Relaxed surfaces of Ta10NbPd (P4/mmm)

Miller indices refer to the conventional cell with roughly a = 6.5 Å, c = 9.9 Å. A slab's termination, or an adsorbate's site, needn't be the most stable one. Unless it was free, the lattice is the bulk crystal's, which may come from another functional.

A (110) slab with Nb3Pd19Ta2 beyond the crystal's formula (Nb6Pd22Ta32), relaxed in r2SCAN:
60
Lattice="9.2689 0 0 0 9.8875 0 0 0 24.1689" pbc="T T F"
Pd 0 0 7.66
Pd 4.634 0 7.709
Pd 2.334 1.706 7.676
Pd 6.935 1.706 7.676
Nb 4.634 3.237 7.684
Pd 0 3.334 7.704
Pd 2.423 4.944 7.653
Pd 6.846 4.944 7.653
Pd 0 6.554 7.704
Nb 4.634 6.65 7.684
Pd 2.334 8.182 7.676
Pd 6.935 8.182 7.676
Ta 2.293 0 9.753
Ta 6.976 0 9.753
Ta 0 1.644 9.765
Ta 4.634 1.653 9.808
Ta 2.284 3.311 9.755
Ta 6.985 3.311 9.755
Ta 0 4.944 9.827
Ta 4.634 4.944 9.786
Ta 2.284 6.577 9.755
Ta 6.985 6.577 9.755
Ta 0 8.243 9.765
Ta 4.634 8.235 9.808
Ta 0 0 12.084
Ta 4.634 0 12.084
Ta 2.29 1.634 12.084
Ta 6.979 1.634 12.084
Nb 0 3.275 12.084
Pd 4.634 3.281 12.084
Ta 2.319 4.944 12.084
Ta 6.95 4.944 12.084
Nb 0 6.613 12.084
Pd 4.634 6.606 12.084
Ta 2.29 8.253 12.084
Ta 6.979 8.253 12.084
Ta 0 4.944 14.342
Ta 2.293 0 14.416
Ta 6.976 0 14.416
Ta 0 1.644 14.404
Ta 4.634 1.653 14.361
Ta 2.284 3.311 14.413
Ta 6.985 3.311 14.413
Ta 4.634 4.944 14.383
Ta 2.284 6.577 14.413
Ta 6.985 6.577 14.413
Ta 0 8.243 14.404
Ta 4.634 8.235 14.361
Pd 0 0 16.509
Pd 4.634 0 16.46
Pd 2.334 1.706 16.493
Pd 6.935 1.706 16.493
Nb 4.634 3.237 16.485
Pd 0 3.334 16.465
Pd 2.423 4.944 16.516
Pd 6.846 4.944 16.516
Pd 0 6.554 16.465
Nb 4.634 6.65 16.485
Pd 2.334 8.182 16.493
Pd 6.935 8.182 16.493

A (110) slab with Nb19Pd3Ta2 beyond the crystal's formula (Nb22Pd6Ta32), relaxed in r2SCAN:
60
Lattice="9.2689 0 0 0 9.8875 0 0 0 24.1689" pbc="T T F"
Nb 0 0 7.55
Nb 4.634 0 7.462
Nb 2.388 1.646 7.533
Nb 6.881 1.646 7.533
Nb 4.634 3.282 7.493
Nb 4.634 6.606 7.493
Nb 2.388 8.242 7.533
Nb 6.881 8.242 7.533
Nb 2.374 4.944 7.608
Nb 6.895 4.944 7.608
Pd 0 3.262 7.664
Pd 0 6.625 7.664
Ta 2.328 0 9.771
Ta 6.941 0 9.771
Ta 0 1.627 9.756
Ta 4.634 1.635 9.762
Ta 2.358 3.298 9.769
Ta 6.911 3.298 9.769
Ta 0 4.944 9.768
Ta 4.634 4.944 9.776
Ta 2.358 6.589 9.769
Ta 6.911 6.589 9.769
Ta 0 8.26 9.756
Ta 4.634 8.253 9.762
Ta 0 0 12.084
Ta 4.634 0 12.084
Ta 2.31 1.628 12.084
Ta 6.959 1.628 12.084
Nb 0 3.261 12.084
Pd 4.634 3.257 12.084
Ta 2.303 4.944 12.084
Ta 6.966 4.944 12.084
Nb 0 6.626 12.084
Pd 4.634 6.631 12.084
Ta 2.31 8.259 12.084
Ta 6.959 8.259 12.084
Ta 2.328 0 14.398
Ta 6.941 0 14.398
Ta 0 1.627 14.413
Ta 4.634 1.635 14.407
Ta 2.358 3.298 14.4
Ta 6.911 3.298 14.4
Ta 0 4.944 14.401
Ta 4.634 4.944 14.393
Ta 2.358 6.589 14.4
Ta 6.911 6.589 14.4
Ta 0 8.26 14.413
Ta 4.634 8.253 14.407
Pd 0 3.262 16.505
Pd 0 6.625 16.505
Nb 0 0 16.619
Nb 2.388 1.646 16.636
Nb 6.881 1.646 16.636
Nb 2.374 4.944 16.561
Nb 6.895 4.944 16.561
Nb 2.388 8.242 16.636
Nb 6.881 8.242 16.636
Nb 4.634 0 16.707
Nb 4.634 3.282 16.676
Nb 4.634 6.606 16.676

A (110) slab with NbPd3Ta8 beyond the crystal's formula (Nb10Pd12Ta98), relaxed in r2SCAN:
120
Lattice="9.8875 0 0 0 18.5378 0 0 0 24.1689" pbc="T T F"
Ta 8.23 2.328 7.528
Ta 1.657 2.35 7.539
Nb 3.269 4.634 7.451
Ta 6.635 4.634 7.498
Ta 9.866 4.634 7.489
Ta 1.657 6.919 7.539
Ta 8.23 6.941 7.528
Ta 1.663 11.608 7.539
Ta 8.227 11.611 7.539
Ta 0.002 13.903 7.493
Nb 3.251 13.903 7.459
Nb 6.634 13.903 7.459
Ta 1.663 16.199 7.539
Ta 8.227 16.195 7.539
Pd 3.287 0 7.648
Ta 4.943 2.353 7.603
Ta 4.943 6.915 7.603
Ta 0 9.272 7.562
Pd 3.287 9.269 7.648
Ta 4.944 11.63 7.612
Ta 4.944 16.176 7.612
Ta 0 18.535 7.562
Pd 6.599 9.275 7.651
Pd 6.599 18.532 7.651
Ta 1.636 4.634 9.739
Ta 4.939 4.634 9.747
Ta 1.638 13.903 9.747
Ta 4.944 13.903 9.743
Ta 8.251 13.903 9.746
Ta 1.635 0.001 9.761
Ta 4.943 -0.002 9.773
Ta -0.001 2.325 9.771
Ta 3.3 2.359 9.774
Ta 6.586 2.361 9.768
Ta 8.253 4.634 9.756
Ta -0.001 6.944 9.771
Ta 3.3 6.91 9.774
Ta 6.586 6.907 9.768
Ta 1.635 9.268 9.761
Ta 4.943 9.271 9.773
Ta 8.252 9.272 9.763
Ta 0.001 11.595 9.773
Ta 3.301 11.629 9.777
Ta 6.587 11.631 9.779
Ta 0.001 16.211 9.773
Ta 3.301 16.177 9.777
Ta 6.587 16.176 9.779
Ta 8.252 18.535 9.763
Ta 0 0 12.084
Nb 3.266 0 12.086
Nb 6.622 0 12.083
Ta 1.629 2.313 12.082
Ta 4.944 2.308 12.082
Ta 8.256 2.31 12.083
Pd 3.266 4.634 12.082
Pd 6.618 4.634 12.086
Ta 9.886 4.634 12.084
Ta 1.629 6.956 12.082
Ta 4.944 6.961 12.082
Ta 8.256 6.959 12.083
Ta 0 9.269 12.084
Nb 3.266 9.269 12.086
Nb 6.622 9.269 12.083
Ta 1.631 11.578 12.086
Ta 4.943 11.577 12.087
Ta 8.258 11.582 12.087
Ta 0.001 13.903 12.085
Pd 3.269 13.903 12.083
Pd 6.621 13.903 12.087
Ta 1.631 16.228 12.086
Ta 4.943 16.23 12.087
Ta 8.258 16.225 12.087
Ta 1.635 0.003 14.406
Ta 4.944 0.002 14.396
Ta 8.252 -0.001 14.408
Ta -0.001 2.327 14.396
Ta 3.3 2.362 14.39
Ta 6.586 2.36 14.392
Ta 1.637 4.634 14.423
Ta 4.943 4.634 14.426
Ta 8.249 4.634 14.422
Ta -0.001 6.942 14.396
Ta 3.3 6.907 14.39
Ta 6.586 6.908 14.392
Ta 1.635 9.266 14.406
Ta 4.944 9.267 14.396
Ta 8.252 9.27 14.408
Ta 0.001 11.594 14.398
Ta 3.302 11.63 14.401
Ta 6.587 11.628 14.395
Ta 1.634 13.903 14.413
Ta 4.948 13.903 14.422
Ta 8.251 13.903 14.43
Ta 0.001 16.213 14.398
Ta 3.302 16.176 14.401
Ta 6.587 16.179 14.395
Pd 3.289 0.006 16.518
Pd 6.601 0 16.521
Pd 3.289 9.263 16.518
Pd 6.601 9.269 16.521
Ta 0 0.003 16.606
Ta 1.66 2.342 16.63
Ta 8.224 2.339 16.63
Ta 4.943 2.361 16.557
Ta 1.66 6.927 16.63
Ta 4.943 6.908 16.557
Ta 8.224 6.93 16.63
Ta 0 9.266 16.606
Ta 1.657 11.597 16.641
Ta 4.944 11.622 16.566
Ta 8.23 11.619 16.63
Ta 1.657 16.21 16.641
Ta 4.944 16.184 16.566
Ta 8.23 16.187 16.63
Nb 3.253 4.634 16.71
Nb 6.636 4.634 16.71
Ta 9.885 4.634 16.676
Ta 0.022 13.903 16.68
Ta 3.252 13.903 16.671
Nb 6.619 13.903 16.718

A (110) slab with Nb5PdTa6 beyond the crystal's formula (Nb14Pd10Ta96), relaxed in r2SCAN:
120
Lattice="9.8875 0 0 0 18.5378 0 0 0 24.1689" pbc="T T F"
Ta 1.652 2.339 7.535
Ta 8.234 2.361 7.531
Nb 3.261 4.64 7.456
Nb 6.632 4.651 7.472
Ta 9.883 4.653 7.497
Ta 1.681 6.93 7.543
Ta 8.218 6.995 7.526
Nb 6.557 9.269 7.489
Ta 8.218 11.543 7.526
Ta 1.681 11.608 7.543
Nb 3.261 13.898 7.456
Nb 6.632 13.887 7.472
Ta 9.883 13.884 7.497
Ta 1.652 16.199 7.535
Ta 8.234 16.177 7.531
Pd 3.278 0 7.648
Pd 6.616 0 7.649
Ta 9.881 0 7.556
Ta 4.946 2.37 7.611
Ta 4.934 6.934 7.578
Ta 0.016 9.269 7.574
Pd 3.3 9.269 7.647
Ta 4.934 11.604 7.578
Ta 4.946 16.168 7.611
Ta 1.639 4.636 9.738
Ta 4.944 4.628 9.746
Ta 8.25 4.633 9.746
Ta 1.639 13.902 9.738
Ta 4.944 13.91 9.746
Ta 8.25 13.905 9.746
Ta 1.631 0 9.757
Ta 4.944 0 9.765
Ta 8.254 0 9.758
Ta 9.886 2.328 9.769
Ta 3.3 2.361 9.77
Ta 6.588 2.359 9.777
Ta 3.305 6.904 9.776
Ta 6.587 6.935 9.78
Ta 9.882 6.947 9.765
Ta 1.639 9.269 9.771
Ta 4.967 9.269 9.776
Ta 8.217 9.269 9.783
Ta 3.305 11.633 9.776
Ta 6.587 11.602 9.78
Ta 9.882 11.591 9.765
Ta 3.3 16.177 9.77
Ta 6.588 16.179 9.777
Ta 9.886 16.21 9.769
Ta 0 0 12.084
Nb 3.266 0 12.085
Nb 6.621 0 12.084
Ta 1.631 2.312 12.081
Ta 4.944 2.306 12.084
Ta 8.256 2.312 12.088
Ta 0 4.638 12.084
Pd 3.261 4.632 12.088
Pd 6.626 4.632 12.081
Ta 4.944 6.938 12.084
Ta 1.632 6.958 12.081
Ta 8.256 6.958 12.088
Ta 0 9.269 12.084
Nb 3.281 9.269 12.057
Nb 6.606 9.269 12.112
Ta 1.632 11.579 12.081
Ta 4.944 11.6 12.084
Ta 8.256 11.579 12.088
Ta 0 13.9 12.084
Pd 3.261 13.906 12.088
Pd 6.626 13.906 12.081
Ta 1.631 16.226 12.081
Ta 4.944 16.231 12.084
Ta 8.256 16.226 12.088
Ta 1.633 0 14.411
Ta 4.943 0 14.404
Ta 8.257 0 14.412
Ta 0.001 2.328 14.4
Ta 3.3 2.359 14.392
Ta 6.587 2.361 14.399
Ta 1.638 4.633 14.423
Ta 4.943 4.628 14.423
Ta 8.248 4.636 14.431
Ta 0.005 6.947 14.404
Ta 3.301 6.935 14.388
Ta 6.583 6.904 14.393
Ta 1.67 9.269 14.386
Ta 4.921 9.269 14.393
Ta 8.248 9.269 14.398
Ta 0.005 11.591 14.404
Ta 3.301 11.602 14.388
Ta 6.583 11.633 14.393
Ta 1.638 13.905 14.423
Ta 4.943 13.91 14.423
Ta 8.248 13.902 14.431
Ta 0.001 16.21 14.4
Ta 3.3 16.179 14.392
Ta 6.587 16.177 14.399
Pd 3.271 0 16.52
Pd 6.609 0 16.521
Pd 6.588 9.269 16.522
Ta 0.006 0 16.613
Ta 8.236 2.339 16.634
Ta 1.653 2.361 16.638
Ta 4.942 2.37 16.558
Ta 4.954 6.934 16.591
Ta 8.206 6.93 16.626
Ta 1.669 6.995 16.642
Ta 9.871 9.269 16.594
Ta 1.669 11.543 16.642
Ta 4.954 11.604 16.591
Ta 8.206 11.608 16.626
Ta 1.653 16.177 16.638
Ta 4.942 16.168 16.558
Ta 8.236 16.199 16.634
Nb 6.626 4.64 16.713
Ta 0.004 4.653 16.672
Nb 3.256 4.651 16.697
Nb 3.331 9.269 16.68
Ta 0.004 13.884 16.672
Nb 3.256 13.887 16.697
Nb 6.626 13.898 16.713

A (110) slab with Nb3PdTa8 beyond the crystal's formula (Nb12Pd10Ta98), relaxed in r2SCAN:
120
Lattice="9.8875 0 0 0 18.5378 0 0 0 24.1689" pbc="T T F"
Ta 1.651 2.338 7.534
Ta 8.236 2.362 7.531
Nb 3.259 4.64 7.455
Nb 6.63 4.649 7.472
Ta 9.885 4.653 7.496
Ta 1.679 6.933 7.545
Ta 8.22 6.987 7.517
Ta 6.571 9.269 7.533
Ta 1.679 11.605 7.545
Ta 8.22 11.551 7.517
Nb 3.259 13.898 7.455
Nb 6.63 13.889 7.472
Ta 9.885 13.885 7.496
Ta 1.651 16.2 7.534
Ta 8.236 16.176 7.531
Pd 3.278 0 7.647
Pd 6.618 0 7.649
Ta 9.882 0 7.555
Ta 4.944 2.369 7.611
Ta 4.93 6.926 7.57
Ta 0.007 9.269 7.57
Pd 3.316 9.269 7.648
Ta 4.93 11.612 7.57
Ta 4.944 16.168 7.611
Ta 1.638 4.635 9.739
Ta 4.945 4.628 9.745
Ta 8.249 4.632 9.746
Ta 1.638 13.902 9.739
Ta 4.945 13.91 9.745
Ta 8.249 13.906 9.746
Ta 1.631 0 9.756
Ta 4.944 0 9.764
Ta 8.255 0 9.758
Ta 9.886 2.327 9.769
Ta 3.3 2.362 9.77
Ta 6.587 2.358 9.777
Ta 3.304 6.903 9.777
Ta 6.586 6.941 9.772
Ta 9.882 6.946 9.766
Ta 1.638 9.269 9.767
Ta 4.961 9.269 9.789
Ta 8.224 9.269 9.792
Ta 3.304 11.635 9.777
Ta 6.586 11.597 9.772
Ta 9.882 11.592 9.766
Ta 3.3 16.176 9.77
Ta 6.587 16.18 9.777
Ta 9.886 16.211 9.769
Ta 0 0 12.084
Nb 3.267 0 12.085
Nb 6.621 0 12.084
Ta 1.631 2.312 12.082
Ta 4.944 2.306 12.084
Ta 8.256 2.312 12.087
Ta 0 4.636 12.084
Pd 3.263 4.633 12.09
Pd 6.624 4.633 12.079
Ta 4.944 6.939 12.084
Ta 1.631 6.956 12.08
Ta 8.256 6.956 12.089
Ta 0 9.269 12.084
Nb 3.279 9.269 12.058
Nb 6.608 9.269 12.111
Ta 1.631 11.582 12.08
Ta 4.944 11.599 12.084
Ta 8.256 11.582 12.089
Ta 0 13.901 12.084
Pd 3.263 13.905 12.09
Pd 6.624 13.905 12.079
Ta 1.631 16.226 12.082
Ta 4.944 16.232 12.084
Ta 8.256 16.226 12.087
Ta 1.633 0 14.411
Ta 4.943 0 14.405
Ta 8.256 0 14.413
Ta 0.001 2.327 14.4
Ta 3.3 2.358 14.392
Ta 6.587 2.362 14.399
Ta 1.638 4.632 14.423
Ta 4.943 4.628 14.424
Ta 8.249 4.635 14.43
Ta 0.005 6.946 14.403
Ta 3.302 6.941 14.397
Ta 6.583 6.903 14.392
Ta 1.664 9.269 14.377
Ta 4.926 9.269 14.38
Ta 8.249 9.269 14.402
Ta 0.005 11.592 14.403
Ta 3.302 11.597 14.397
Ta 6.583 11.635 14.392
Ta 1.638 13.906 14.423
Ta 4.943 13.91 14.424
Ta 8.249 13.902 14.43
Ta 0.001 16.211 14.4
Ta 3.3 16.18 14.392
Ta 6.587 16.176 14.399
Pd 3.269 0 16.52
Pd 6.609 0 16.521
Pd 6.572 9.269 16.52
Ta 0.005 0 16.613
Ta 8.236 2.338 16.634
Ta 1.651 2.362 16.638
Ta 4.943 2.369 16.558
Ta 4.958 6.926 16.599
Ta 8.209 6.933 16.624
Ta 3.316 9.269 16.636
Ta 9.88 9.269 16.599
Ta 4.958 11.612 16.599
Ta 8.209 11.605 16.624
Ta 1.651 16.176 16.638
Ta 4.943 16.168 16.558
Ta 8.236 16.2 16.634
Nb 3.258 4.649 16.697
Nb 6.628 4.64 16.714
Ta 0.003 4.653 16.673
Ta 1.667 6.987 16.652
Ta 1.667 11.551 16.652
Ta 0.003 13.885 16.673
Nb 3.258 13.889 16.697
Nb 6.628 13.898 16.714
